Relaxed crystal structures

Li2Mn3O6 (C2/m), relaxed in r2SCAN:
{"group": "C2/m", "cell": {"a": 5.306, "b": 8.421, "c": 5.207, "beta": 112.56}, "sites": [["Li", "4g", 0, 0.1742, 0], ["Mn", "2c", 0, 0, 0.5], ["Mn", "4h", 0, 0.3326, 0.5], ["O", "4i", 0.2439, 0, 0.3046], ["O", "8j", 0.2076, 0.1682, 0.7268]]}

Rb3MnO3 (C2/m), relaxed in r2SCAN:
{"group": "C2/m", "cell": {"a": 7.569, "b": 11.187, "c": 6.756, "beta": 103.13}, "sites": [["Rb", "4g", 0, 0.2666, 0], ["Rb", "4h", 0, 0.1832, 0.5], ["Rb", "4i", 0.6308, 0, 0.3523], ["Mn", "4i", 0.1768, 0, 0.1312], ["O", "4i", 0.09, 0, 0.8415], ["O", "8j", 0.2899, 0.1288, 0.2688]]}

Rb3MnO3 (P-1), relaxed in r2SCAN:
{"group": "P-1", "cell": {"a": 6.739, "b": 6.998, "c": 6.94, "alpha": 82.45, "beta": 91.63, "gamma": 61.26}, "sites": [["Rb", "2i", 0.3016, 0.2511, 0.0255], ["Rb", "2i", 0.2208, 0.1987, 0.5314], ["Rb", "2i", 0.6564, 0.3626, 0.3457], ["Mn", "2i", 0.154, 0.8392, 0.1516], ["O", "2i", 0.173, 0.9665, 0.8928], ["O", "2i", 0.3958, 0.8372, 0.285], ["O", "2i", 0.1672, 0.5832, 0.2782]]}

Cs3MnO3 (P-1), relaxed in r2SCAN:
{"group": "P-1", "cell": {"a": 6.96, "b": 7.534, "c": 7.392, "alpha": 78.88, "beta": 90.67, "gamma": 60.91}, "sites": [["Cs", "2i", 0.2898, 0.2485, 0.0337], ["Cs", "2i", 0.2222, 0.2079, 0.5451], ["Cs", "2i", 0.6537, 0.3558, 0.3405], ["Mn", "2i", 0.1538, 0.8403, 0.1471], ["O", "2i", 0.1649, 0.9744, 0.8996], ["O", "2i", 0.3966, 0.8243, 0.2704], ["O", "2i", 0.1652, 0.597, 0.274]]}

Cs5MnO4 (P-1), relaxed in r2SCAN:
{"group": "P-1", "cell": {"a": 7.756, "b": 8.319, "c": 10.811, "alpha": 94.15, "beta": 98.77, "gamma": 56.48}, "sites": [["Cs", "2i", 0.5844, 0.5486, 0.1698], ["Cs", "2i", 0.0492, 0.6487, 0.1458], ["Cs", "2i", 0.5168, 0.1178, 0.1633], ["Cs", "2i", 0.1659, 0.2673, 0.389], ["Cs", "2i", 0.2706, 0.7516, 0.4611], ["Mn", "2i", 0.0832, 0.0625, 0.105], ["O", "2i", 0.1886, 0.8506, 0.9883], ["O", "2i", 0.2719, 0.9376, 0.2452], ["O", "2i", 1.0461, 0.302, 0.1306], ["O", "2i", 0.4064, 0.403, 0.3355]]}

Cs5MnO4 (P-1), relaxed in r2SCAN:
{"group": "P-1", "cell": {"a": 8.442, "b": 9.461, "c": 7.53, "alpha": 73.5, "beta": 108.85, "gamma": 106.92}, "sites": [["Cs", "2i", 0.0349, 0.4624, 0.7779], ["Cs", "2i", 0.1944, 0.2167, 0.5652], ["Cs", "2i", 0.3087, 0.84, 0.5808], ["Cs", "2i", 0.3209, 0.8466, 0.1084], ["Cs", "2i", 0.4303, 0.452, 0.2394], ["Mn", "2i", 0.0915, 0.101, 0.1241], ["O", "2i", 0.0119, 0.2461, 0.171], ["O", "2i", 0.0205, 0.8837, 0.1475], ["O", "2i", 0.3005, 0.5913, 0.4347], ["O", "2i", 0.309, 0.1143, 0.2869]]}

Cs5MnO4 (P-1), relaxed in r2SCAN:
{"group": "P-1", "cell": {"a": 6.768, "b": 9.431, "c": 9.48, "alpha": 73.69, "beta": 95.77, "gamma": 106.9}, "sites": [["Cs", "2i", 0.9543, 0.6251, 0.3124], ["Cs", "2i", 0.4624, 0.1236, 0.8125], ["Cs", "2i", 0.2298, 0.9321, 0.486], ["Cs", "2i", 0.7822, 0.3045, 0.1037], ["Cs", "2i", 0.6322, 0.6297, 0.6641], ["Mn", "2i", 0.1052, 0.0691, 0.1103], ["O", "2i", 0.1126, 0.8998, 0.0345], ["O", "2i", 0.3817, 0.1396, 0.1542], ["O", "2i", 0.9896, 0.0982, 0.2642], ["O", "2i", 0.7022, 0.3497, 0.5181]]}

Cs5MnO4 (P-1), relaxed in r2SCAN:
{"group": "P-1", "cell": {"a": 7.39, "b": 8.244, "c": 11.977, "alpha": 66.85, "beta": 64.1, "gamma": 57.84}, "sites": [["Cs", "2i", 0.5186, 0.5008, 0.1482], ["Cs", "2i", 0.9692, 0.5943, 0.1594], ["Cs", "2i", 0.3879, 0.0559, 0.2085], ["Cs", "2i", 0.8145, 0.4083, 0.5286], ["Cs", "2i", 0.7263, 0.0785, 0.4095], ["Mn", "2i", 0.0366, 0.0254, 0.0976], ["O", "2i", 0.199, 0.848, 0.9826], ["O", "2i", 0.1202, 0.8497, 0.239], ["O", "2i", 1.0069, 0.249, 0.1195], ["O", "2i", 0.2668, 0.281, 0.3849]]}

Cs2MnO3 (C2/m), relaxed in r2SCAN:
{"group": "C2/m", "cell": {"a": 12.288, "b": 8.251, "c": 6.695, "beta": 102.57}, "sites": [["Cs", "8j", 0.1517, 0.2499, 0.7078], ["Mn", "4i", 0.0993, 0, 0.1267], ["O", "4g", 0, 0.1527, 0], ["O", "4i", 0.2156, 0, 0.0204], ["O", "4i", 0.1605, 0, 0.3829]]}

Cs5MnO4 (P-1), relaxed in r2SCAN:
{"group": "P-1", "cell": {"a": 6.817, "b": 8.226, "c": 9.816, "alpha": 92.45, "beta": 105.63, "gamma": 94.95}, "sites": [["Cs", "2i", 0.4563, 0.875, 0.1425], ["Cs", "2i", 0.4622, 0.3501, 0.1753], ["Cs", "2i", -0.0218, 0.606, 0.1689], ["Cs", "2i", 0.2332, 0.3652, 0.4827], ["Cs", "2i", 0.2662, 0.8816, 0.5125], ["Mn", "2i", 0.0182, 0.0885, 0.1322], ["O", "2i", 0.1654, 0.0876, 0.9851], ["O", "2i", 0.2444, 0.1044, 0.29], ["O", "2i", 0.8453, 0.2276, 0.1787], ["O", "2i", 0.3502, 0.6346, 0.3459]]}

Cs5MnO4 (P-1), relaxed in r2SCAN:
{"group": "P-1", "cell": {"a": 6.542, "b": 8.473, "c": 10.799, "alpha": 71.09, "beta": 98.72, "gamma": 89.35}, "sites": [["Cs", "2i", 0.5569, 0.8022, 0.1935], ["Cs", "2i", 0.5451, 0.2629, 0.1501], ["Cs", "2i", 1.0589, 0.5852, 0.1436], ["Cs", "2i", 0.2013, 0.1585, 0.4075], ["Cs", "2i", 0.2491, 0.6214, 0.4799], ["Mn", "2i", 0.0564, 0.0438, 0.1174], ["O", "2i", 0.1932, -0.0395, 1.0014], ["O", "2i", 0.2327, 0.9358, 0.2749], ["O", "2i", 0.9921, 0.2392, 0.1488], ["O", "2i", 0.4393, 0.4469, 0.3135]]}

K3MnO3 (P-1), relaxed in r2SCAN:
{"group": "P-1", "cell": {"a": 6.566, "b": 6.675, "c": 6.649, "alpha": 84.01, "beta": 90.72, "gamma": 60.56}, "sites": [["K", "2i", 0.3124, 0.2444, 0.0319], ["K", "2i", 0.2233, 0.1992, 0.5355], ["K", "2i", 0.6558, 0.3632, 0.3517], ["Mn", "2i", 0.1569, 0.8358, 0.1539], ["O", "2i", 0.1803, 0.9666, 0.888], ["O", "2i", 0.4021, 0.8377, 0.2889], ["O", "2i", 0.1744, 0.5703, 0.2864]]}

Cs3MnO3 (P-1), relaxed in r2SCAN:
{"group": "P-1", "cell": {"a": 6.758, "b": 8.284, "c": 7.133, "alpha": 114.54, "beta": 70.88, "gamma": 96.27}, "sites": [["Cs", "2i", 0.3439, 0.9275, 0.2226], ["Cs", "2i", 0.297, 0.4511, 0.3298], ["Cs", "2i", 0.8497, 0.6987, 0.2214], ["Mn", "2i", 0.9069, 0.1475, 0.1913], ["O", "2i", 0.1935, 0.0625, 0.9947], ["O", "2i", 0.9517, 0.2217, 0.4544], ["O", "2i", 0.7707, 0.3319, 0.1969]]}

Cs5Mn2O6 (C2/m), relaxed in r2SCAN:
{"group": "C2/m", "cell": {"a": 14.64, "b": 8.698, "c": 11.344, "beta": 119.05}, "sites": [["Cs", "4i", 0.2803, 0, 0.7524], ["Cs", "8j", 0.0896, 0.2536, 0.4217], ["Cs", "8j", 0.1082, 0.2053, 0.9647], ["Mn", "4i", 0.2199, 0, 0.3074], ["Mn", "4i", 0.3512, 0, 0.1988], ["O", "4i", 0.0818, 0, 0.2067], ["O", "4i", 0.246, 0, 0.4788], ["O", "4i", 0.2837, 0, 0.022], ["O", "4i", 0.4794, 0, 0.2246], ["O", "8j", 0.1971, 0.3463, 0.7385]]}

Cs5MnO4 (P-1), relaxed in r2SCAN:
{"group": "P-1", "cell": {"a": 7.015, "b": 9.118, "c": 9.436, "alpha": 92.46, "beta": 110.93, "gamma": 77.3}, "sites": [["Cs", "2i", 0.4445, 0.2354, 0.9917], ["Cs", "2i", 0.1211, 0.6532, 0.1687], ["Cs", "2i", 0.7968, 0.9665, 0.3331], ["Cs", "2i", 0.878, 0.3683, 0.347], ["Cs", "2i", 0.4345, 0.2329, 0.4782], ["Mn", "2i", 0.1023, 0.0711, 0.1365], ["O", "2i", 0.139, 1.0254, 0.9458], ["O", "2i", 0.15, 0.2647, 0.1554], ["O", "2i", 0.2015, 0.0058, 0.3371], ["O", "2i", -0.1848, 0.666, 0.3149]]}

Cs5MnO4 (P-1), relaxed in r2SCAN:
{"group": "P-1", "cell": {"a": 7.636, "b": 8.415, "c": 10.712, "alpha": 71.83, "beta": 89.56, "gamma": 56.99}, "sites": [["Cs", "2i", 0.6036, 0.4674, 0.173], ["Cs", "2i", 0.0559, 0.5694, 0.1467], ["Cs", "2i", 0.5455, 0.0281, 0.1838], ["Cs", "2i", 0.2005, 0.0599, 0.4262], ["Cs", "2i", 0.2817, 0.4827, 0.4805], ["Mn", "2i", 0.098, -0.0045, 0.1169], ["O", "2i", 0.1851, 0.8488, 0.9938], ["O", "2i", 0.2858, 0.7896, 0.2768], ["O", "2i", 0.0878, 0.2116, 0.1348], ["O", "2i", 0.4581, 0.2486, 0.3453]]}
